Relaxed structures: HfTaGaC

In HfTaGaC, every Hf atom was replaced by Ti or Zr. Each began in the structure of HfTaGaC, and the atoms and the lattice relaxed within its symmetry.

HfTaGaC (P-3m1), relaxed in PBEsol (VASP):
{"group": "P-3m1", "cell": {"a": 3.174, "c": 13.666}, "sites": [["C", "1a", 0, 0, 0], ["C", "1b", 0, 0, 0.5], ["Ga", "2d", "1/3", "2/3", 0.7442], ["Hf", "2d", "1/3", "2/3", 0.0924], ["Ta", "2d", "1/3", "2/3", 0.4133]]}

HfTaGaC (P-3m1), relaxed in MS1 (VASP):
{"group": "P-3m1", "cell": {"a": 3.177, "c": 13.719}, "sites": [["C", "1a", 0, 0, 0], ["C", "1b", 0, 0, 0.5], ["Ga", "2d", "1/3", "2/3", 0.7436], ["Hf", "2d", "1/3", "2/3", 0.0923], ["Ta", "2d", "1/3", "2/3", 0.4138]]}

TiTaGaC (P-3m1), relaxed in PBEsol (VASP):
{"group": "P-3m1", "cell": {"a": 3.07, "c": 13.415}, "sites": [["C", "1a", 0, 0, 0], ["C", "1b", 0, 0, 0.5], ["Ga", "2d", "1/3", "2/3", 0.7562], ["Ta", "2d", "1/3", "2/3", 0.4082], ["Ti", "2d", "1/3", "2/3", 0.0843]]}

ZrTaGaC (P-3m1), relaxed in MS1 (VASP):
{"group": "P-3m1", "cell": {"a": 3.206, "c": 13.804}, "sites": [["C", "1a", 0, 0, 0], ["C", "1b", 0, 0, 0.5], ["Ga", "2d", "1/3", "2/3", 0.7421], ["Ta", "2d", "1/3", "2/3", 0.415], ["Zr", "2d", "1/3", "2/3", 0.0938]]}

TiTaGaC (P-3m1), held on the lattice of HfTaGaC, relaxed in r2SCAN (VASP):
{"group": "P-3m1", "cell": {"a": 3.193, "c": 13.707}, "sites": [["C", "1a", 0, 0, 0], ["C", "1b", 0, 0, 0.5], ["Ga", "2d", "1/3", "2/3", 0.7537], ["Ta", "2d", "1/3", "2/3", 0.4113], ["Ti", "2d", "1/3", "2/3", 0.083]]}

TiTaGaC (P-3m1), held on the lattice of HfTaGaC, relaxed in PBEsol (VASP):
{"group": "P-3m1", "cell": {"a": 3.174, "c": 13.666}, "sites": [["C", "1a", 0, 0, 0], ["C", "1b", 0, 0, 0.5], ["Ga", "2d", "1/3", "2/3", 0.7542], ["Ta", "2d", "1/3", "2/3", 0.4115], ["Ti", "2d", "1/3", "2/3", 0.0824]]}
